Relaxed structures: P63/mmc Sr(0001) on F-43m LuNiSb(110)

10 cells of Sr(0001) on 6 of LuNiSb(110), with [1-100] along [1-1-2]; the film is strained by +2.5% and +0.4% in the plane and −0.5% along its normal. The learned potential PET-MAD placed the film on the substrate, for up to three pairs of terminations. DFT then relaxed up to 6 Å on each side of the interface, with the rest of the substrate held and the rest of the film rigid, and the same atoms of each slab alone.

The interface (Lu66Ni66Sb66Sr40), relaxed in r2SCAN+rVV10:
238
Lattice="4.3831 6.1986 0 -17.5323 12.3972 0 0 0 50.4" pbc="T T F"
Sb -4.384 3.116 7.63
Sb -0.001 3.116 7.63
Sb -13.15 9.315 7.63
Sb -8.767 9.315 7.63
Sb -4.384 9.315 7.63
Sb -13.15 15.514 7.63
Lu 0 0.015 7.717
Lu -8.766 6.213 7.717
Lu -4.383 6.213 7.717
Lu 0 6.213 7.717
Lu -13.149 12.412 7.717
Lu -8.766 12.412 7.717
Ni -2.191 4.602 7.866
Ni 2.192 4.602 7.866
Ni -10.957 10.8 7.866
Ni -6.574 10.8 7.866
Ni -2.191 10.8 7.866
Ni -10.957 16.999 7.866
Ni 0 1.529 9.92
Lu -2.192 3.095 9.896
Sb -6.575 6.21 9.906
Sb -2.192 6.21 9.906
Sb 2.191 6.21 9.906
Ni -8.767 7.728 9.92
Ni -4.383 7.728 9.92
Ni 0 7.728 9.92
Lu -10.958 9.293 9.896
Lu -6.575 9.293 9.896
Lu -2.192 9.293 9.896
Sb -15.341 12.408 9.906
Sb -10.958 12.408 9.906
Sb -6.575 12.408 9.906
Ni -13.15 13.926 9.92
Ni -8.767 13.926 9.92
Lu -15.341 15.492 9.896
Lu -10.958 15.492 9.896
Sb 0 3.094 12.104
Ni -6.575 4.648 12.1
Ni -2.192 4.648 12.1
Ni 2.191 4.648 12.1
Lu -4.383 6.194 12.106
Lu 0 6.194 12.106
Sb -8.767 9.293 12.104
Sb -4.383 9.293 12.104
Sb 0 9.293 12.104
Ni -15.341 10.847 12.1
Ni -10.958 10.847 12.1
Ni -6.575 10.847 12.1
Lu -13.149 12.393 12.106
Lu -8.766 12.393 12.106
Lu -4.383 12.393 12.106
Sb -13.149 15.492 12.104
Sb -8.767 15.492 12.104
Lu -13.149 18.592 12.106
Ni 0 1.55 14.29
Lu -2.192 3.099 14.29
Lu 2.192 3.099 14.29
Sb -6.575 6.199 14.29
Sb -2.192 6.199 14.29
Sb 2.192 6.199 14.29
Ni -8.766 7.748 14.29
Ni -4.383 7.748 14.29
Ni 0 7.748 14.29
Lu -10.958 9.298 14.29
Lu -6.575 9.298 14.29
Lu -2.192 9.298 14.29
Sb -15.341 12.397 14.29
Sb -10.958 12.397 14.29
Sb -6.575 12.397 14.29
Ni -13.149 13.947 14.29
Ni -8.766 13.947 14.29
Lu -10.958 15.496 14.29
Lu 0 0 16.482
Sb -4.383 3.099 16.482
Sb 0 3.099 16.482
Ni -6.575 4.649 16.482
Ni -2.192 4.649 16.482
Ni 2.192 4.649 16.482
Lu -8.766 6.199 16.482
Lu -4.383 6.199 16.482
Lu 0 6.199 16.482
Sb -13.149 9.298 16.482
Sb -8.766 9.298 16.482
Sb -4.383 9.298 16.482
Ni -15.341 10.848 16.482
Ni -10.958 10.848 16.482
Ni -6.575 10.848 16.482
Lu -13.149 12.397 16.482
Lu -8.766 12.397 16.482
Sb -13.149 15.496 16.482
Ni 0 1.55 18.673
Lu -2.192 3.099 18.673
Lu 2.192 3.099 18.673
Sb -6.575 6.199 18.673
Sb -2.192 6.199 18.673
Sb 2.192 6.199 18.673
Ni -8.766 7.748 18.673
Ni -4.383 7.748 18.673
Ni 0 7.748 18.673
Lu -10.958 9.298 18.673
Lu -6.575 9.298 18.673
Lu -2.192 9.298 18.673
Sb -15.341 12.397 18.673
Sb -10.958 12.397 18.673
Sb -6.575 12.397 18.673
Ni -13.149 13.947 18.673
Ni -8.766 13.947 18.673
Lu -10.958 15.496 18.673
Lu 0 0 20.865
Sb -4.383 3.099 20.865
Sb 0 3.099 20.865
Ni -6.575 4.649 20.865
Ni -2.192 4.649 20.865
Ni 2.192 4.649 20.865
Lu -8.766 6.199 20.865
Lu -4.383 6.199 20.865
Lu 0 6.199 20.865
Sb -13.149 9.298 20.865
Sb -8.766 9.298 20.865
Sb -4.383 9.298 20.865
Ni -15.341 10.848 20.865
Ni -10.958 10.848 20.865
Ni -6.575 10.848 20.865
Lu -13.149 12.397 20.865
Lu -8.766 12.397 20.865
Sb -13.149 15.496 20.865
Ni 0 1.55 23.056
Lu -2.192 3.099 23.056
Lu 2.192 3.099 23.056
Sb -6.575 6.199 23.056
Sb -2.192 6.199 23.056
Sb 2.192 6.199 23.056
Ni -8.766 7.748 23.056
Ni -4.383 7.748 23.056
Ni 0 7.748 23.056
Lu -10.958 9.298 23.056
Lu -6.575 9.298 23.056
Lu -2.192 9.298 23.056
Sb -15.341 12.397 23.056
Sb -10.958 12.397 23.056
Sb -6.575 12.397 23.056
Ni -13.149 13.947 23.056
Ni -8.766 13.947 23.056
Lu -10.958 15.496 23.056
Lu -4.375 6.182 25.224
Lu -0.008 6.181 25.232
Sb -13.155 9.304 25.24
Sb -8.751 9.297 25.233
Sb -4.401 9.29 25.233
Sb 0.006 9.283 25.24
Ni -6.572 10.838 25.247
Ni -2.192 10.843 25.217
Ni -10.95 10.861 25.22
Lu -17.526 12.395 25.25
Lu -13.151 12.405 25.244
Lu -8.75 12.396 25.226
Lu -4.394 12.389 25.221
Sb 0 3.094 25.264
Ni -2.192 4.63 25.256
Ni 2.195 4.642 25.264
Ni -15.336 10.852 25.263
Sb -13.145 15.502 25.269
Ni -0.003 1.551 27.419
Sb -6.591 6.216 27.353
Sb -2.202 6.176 27.423
Sb 2.166 6.198 27.419
Ni -8.759 7.731 27.387
Ni -4.398 7.72 27.387
Ni -0.017 7.716 27.398
Lu -10.932 9.301 27.384
Lu -2.215 9.278 27.387
Sb -15.318 12.413 27.448
Sb -10.928 12.435 27.374
Sb -6.566 12.39 27.414
Ni -13.125 13.949 27.43
Ni -8.743 13.942 27.393
Lu -2.216 3.112 27.496
Lu 2.199 3.128 27.516
Lu -6.573 9.317 27.489
Lu -10.93 15.543 27.508
Ni -10.903 10.871 29.45
Ni -2.221 10.851 29.433
Lu -8.746 6.193 29.526
Lu -4.441 6.16 29.492
Lu 4.352 6.17 29.495
Lu -13.061 12.355 29.548
Lu -8.748 12.394 29.544
Lu -0.028 6.178 29.563
Sb -13.017 9.293 29.634
Sb -0.111 9.29 29.629
Sb -0.01 3.055 29.696
Sb -8.806 9.29 29.668
Sb -4.338 9.267 29.679
Ni -6.555 10.915 29.715
Sb -13.115 15.478 29.724
Ni -2.219 4.699 29.785
Ni 2.177 4.664 29.847
Ni -15.325 10.974 29.766
Sr -2.513 2.26 31.988
Sr -15.078 13.834 31.986
Sr -6.605 8.792 32.072
Sr -10.603 14.996 32.072
Sr -2.325 10.631 32.291
Sr -10.827 10.689 32.341
Sr -2.654 6.741 32.42
Sr -6.499 12.902 32.428
Sr 0.404 4.495 32.624
Sr -13.422 17.357 32.593
Sr -4.463 4.132 35.825
Sr -8.158 6.574 35.845
Sr -15.096 11.452 35.819
Sr -1.014 1.595 35.862
Sr -4.231 8.524 35.925
Sr -7.837 10.842 35.908
Sr -11.296 13.356 35.865
Sr -11.74 8.927 36.025
Sr -0.623 6.102 36.098
Sr -14.718 15.794 36.056
Sr 0.324 3.665 39.489
Sr -3.183 6.144 39.489
Sr 0.762 8.004 39.489
Sr -6.689 8.624 39.489
Sr -2.744 10.483 39.489
Sr -10.195 11.103 39.489
Sr -6.251 12.963 39.489
Sr -13.702 13.582 39.489
Sr -9.757 15.442 39.489
Sr -13.264 17.922 39.489
Sr -1.11 1.645 42.918
Sr -4.616 4.124 42.918
Sr -0.671 5.984 42.918
Sr -8.123 6.604 42.918
Sr -4.178 8.463 42.918
Sr -11.629 9.083 42.918
Sr -7.684 10.943 42.918
Sr -15.135 11.562 42.918
Sr -11.191 13.422 42.918
Sr -14.697 15.902 42.918

The strained slab of P63/mmc Sr(0001) alone (Sr40), relaxed in r2SCAN+rVV10:
40
Lattice="4.3831 6.1986 0 -17.5323 12.3972 0 0 0 24" pbc="T T F"
Sr 0.331 3.717 6.823
Sr -3.176 6.196 6.823
Sr 0.769 8.056 6.823
Sr -6.682 8.675 6.823
Sr -2.737 10.535 6.823
Sr -10.189 11.155 6.823
Sr -6.244 13.014 6.823
Sr -13.695 13.634 6.823
Sr -9.75 15.494 6.823
Sr -13.257 17.973 6.823
Sr -1.111 1.681 10.252
Sr -4.618 4.161 10.252
Sr -0.673 6.02 10.252
Sr -8.124 6.64 10.252
Sr -4.18 8.5 10.252
Sr -11.631 9.119 10.252
Sr -7.686 10.979 10.252
Sr -15.137 11.599 10.252
Sr -11.193 13.459 10.252
Sr -14.699 15.938 10.252
Sr 0.287 3.654 13.748
Sr -3.22 6.134 13.748
Sr 0.725 7.994 13.748
Sr -6.726 8.613 13.748
Sr -2.781 10.473 13.748
Sr -10.233 11.093 13.748
Sr -6.288 12.952 13.748
Sr -13.739 13.572 13.748
Sr -9.794 15.432 13.748
Sr -13.301 17.911 13.748
Sr -1.147 1.634 17.177
Sr -4.653 4.114 17.177
Sr -0.709 5.973 17.177
Sr -8.16 6.593 17.177
Sr -4.215 8.453 17.177
Sr -11.666 9.073 17.177
Sr -7.721 10.932 17.177
Sr -15.173 11.552 17.177
Sr -11.228 13.412 17.177
Sr -14.734 15.891 17.177
